Relaxed point defects in CrAl3C3 (P63/mmc)

Each is one defect in a periodic cell, named by the atoms that it adds and removes. Nearby atoms may have rearranged, and its site needn't be the most stable one. Unless it was free, the lattice is the bulk crystal's, which may come from another functional.

One C vacancy (Al48C47Cr16), relaxed in r2SCAN:
111
Lattice="-6.5821 5.7074 0 0 -11.4148 0 0 0 15.9973" pbc="T T T"
Cr -0.055 -5.715 0.044
Cr -3.318 -0.004 0.006
Cr -0.007 -0.024 0.001
Cr -3.349 -5.703 0.052
C -3.295 -7.629 1.231
C -3.26 -1.876 1.218
C 0 -1.883 1.219
C -1.664 0.938 1.22
C -4.917 0.964 1.347
C -0.012 -7.611 1.354
C -4.955 -4.766 1.39
C -1.652 -4.748 1.375
Al -0.07 -9.539 1.976
Al -4.945 -6.736 2.007
Al -1.71 -6.695 1.991
Al -3.284 -3.726 1.968
Al -4.891 -0.973 1.97
Al -1.639 -0.946 2.015
Al -3.235 1.929 2.008
Al -6.57 1.968 1.964
Al -4.943 -4.751 3.778
Al -1.649 -4.755 3.818
Al -0.005 -7.607 3.852
Al -4.93 0.955 3.854
C -1.651 -6.656 4.006
C -4.948 -6.645 4.009
C -6.578 -3.796 4.016
C -3.297 -3.802 3.994
C -0.001 -3.807 3.98
C -4.937 -0.95 3.983
C -1.644 -0.942 4.017
C -3.288 1.913 4.02
Al -3.305 -7.596 4.247
Al -3.29 -1.901 4.197
Al -0.001 -1.908 4.198
Al -1.638 0.963 4.188
Al -4.962 -6.555 6.038
Al -1.597 -6.629 6.027
Al -3.303 -3.874 6.01
Al -0.009 -3.886 5.988
Al -4.998 -0.927 5.996
Al -3.334 1.876 6.042
Al -6.517 -3.76 6.06
Al -1.641 -0.934 6.051
C -3.319 -7.573 6.582
C -3.296 -1.906 6.601
C -6.575 3.76 6.599
C -4.965 0.936 6.749
C -1.637 0.973 6.661
C -1.659 -4.761 6.776
C -6.562 -1.883 6.801
C -4.941 -4.718 6.858
Cr -1.582 -2.852 7.941
Cr -4.927 2.868 7.949
Cr -1.665 -8.541 7.998
Cr -0.016 -5.698 8.039
Cr -4.792 -2.761 8.022
Cr -0.076 -0.05 8.035
Cr -3.358 -0.021 7.99
Cr -3.301 -5.698 8.05
C -1.642 -0.954 9.218
C -6.556 1.92 9.228
C -3.281 1.877 9.223
C -4.962 -6.682 9.374
C -1.648 -6.679 9.388
C -3.259 -3.794 9.375
C -4.9 -0.929 9.383
Al -5.015 -4.706 9.913
Al -6.544 -1.984 9.917
Al -3.306 -7.689 9.969
Al -1.577 -4.717 9.97
Al -3.201 -1.871 9.992
Al -0.054 -1.94 10.003
Al -1.713 0.897 10.005
Al -4.926 1.031 9.996
Al -4.938 -6.659 11.78
Al -1.642 -6.67 11.753
Al -3.29 -3.817 11.796
Al -4.93 -0.955 11.786
C -6.577 -1.922 11.946
C -3.291 -7.612 11.982
C -4.943 -4.758 11.957
C -1.643 -4.77 11.984
C -3.288 -1.913 12
C -4.936 0.942 12.005
C -1.641 0.946 11.998
C -6.578 3.797 12.01
Al -6.576 -3.811 12.218
Al -0.002 -3.815 12.183
Al -1.642 -0.964 12.221
Al -3.294 1.905 12.195
Al -3.279 -7.529 13.986
Al -0.005 -7.537 13.98
Al -4.876 -4.791 13.985
Al -1.704 -4.797 13.996
Al -3.36 -1.952 14.002
Al -4.951 0.873 14.026
Al -6.507 3.82 14.024
Al -1.641 0.952 14.063
C -6.548 -3.788 14.594
C -0.008 -3.828 14.623
C -1.654 -0.978 14.6
C -3.297 1.922 14.604
C -1.647 -6.652 14.761
C -4.917 -6.646 14.759
C -3.295 -3.823 14.759
C -4.962 -0.978 14.773
Cr -1.622 -2.849 15.949
Cr -1.622 -8.536 15.963
Cr -4.923 -2.862 15.989
Cr -4.862 2.851 15.966
